Relaxed surfaces of Rb4IrO4 (C2/m)

Miller indices refer to the conventional cell with roughly a = 9.9 Å, b = 6.6 Å, c = 6.5 Å, beta = 107.2°. A slab's termination, or an adsorbate's site, needn't be the most stable one. Unless it was free, the lattice is the bulk crystal's, which may come from another functional.

A (20-1) slab with OH added as an adsorbate (1 H, 4 Ir, 17 O and 16 Rb atoms), relaxed in r2SCAN with the first 18 atoms held:
38
Lattice="7.5544 0 0 -1.9286 11.7621 0 0 0 23.6081" pbc="T T F"
Rb 1.21 3.035 6.856
Rb 4.023 8.916 6.856
Rb 4.402 1.507 7.426
Rb -0.34 7.388 7.426
O 3.435 4.057 8.249
O -1.306 9.938 8.249
O 1.811 0.661 8.254
Ir 2.836 5.87 8.34
O 4.624 6.542 8.254
Ir -1.906 11.751 8.34
O 6.925 1.798 8.483
O 1.018 5.242 8.488
O 2.183 7.679 8.483
O 3.831 11.124 8.488
Rb 6 4.355 9.209
Rb 1.259 10.236 9.209
Rb 1.552 2.872 10.137
Rb 4.365 8.753 10.137
Rb 5.467 0.968 10.98
Rb 0.669 6.928 10.959
Rb 3.739 5.401 11.915
Rb -0.93 11.309 12.108
O 1.146 4.513 12.422
O 2.841 8.039 12.428
O 6.336 5.655 12.623
O 0.076 2.109 12.705
Ir -0.618 3.881 12.662
Ir 2.222 9.796 12.749
O 4.032 10.385 12.696
O 5.189 3.184 12.769
O 0.471 9.129 12.841
O 1.657 11.585 12.939
Rb 5.142 7.908 13.92
Rb 2.602 2.831 13.976
Rb 5.728 0.883 14.316
Rb 1.257 6.638 14.329
H 4.436 5.085 14.787
O 3.571 5.508 14.778

A (20-1) slab (4 Ir, 16 O and 16 Rb atoms), relaxed in r2SCAN with the first 18 atoms held:
36
Lattice="7.5544 0 0 -1.9286 11.7621 0 0 0 23.6081" pbc="T T F"
Rb 1.21 3.035 6.856
Rb 4.023 8.916 6.856
Rb 4.402 1.507 7.426
Rb -0.34 7.388 7.426
O 3.435 4.057 8.249
O -1.306 9.938 8.249
O 1.811 0.661 8.254
Ir 2.836 5.87 8.34
O 4.624 6.542 8.254
Ir -1.906 11.751 8.34
O 6.925 1.798 8.483
O 1.018 5.242 8.488
O 2.183 7.679 8.483
O 3.831 11.124 8.488
Rb 6 4.355 9.209
Rb 1.259 10.236 9.209
Rb 1.552 2.872 10.137
Rb 4.365 8.753 10.137
Rb 5.48 0.98 10.969
Rb 0.735 6.864 10.973
Rb 3.827 5.373 11.899
Rb -0.914 11.248 11.901
O 0.088 2.049 12.62
O 1.254 4.485 12.619
O 2.9 7.928 12.624
O 4.068 10.364 12.624
O 5.202 3.188 12.847
Ir -0.563 3.858 12.763
O 6.393 5.672 12.85
Ir 2.249 9.738 12.766
O 1.65 11.553 12.844
O 0.46 9.068 12.858
Rb 2.611 2.335 13.672
Rb 5.424 8.215 13.687
Rb 5.803 0.811 14.251
Rb 1.065 6.688 14.256
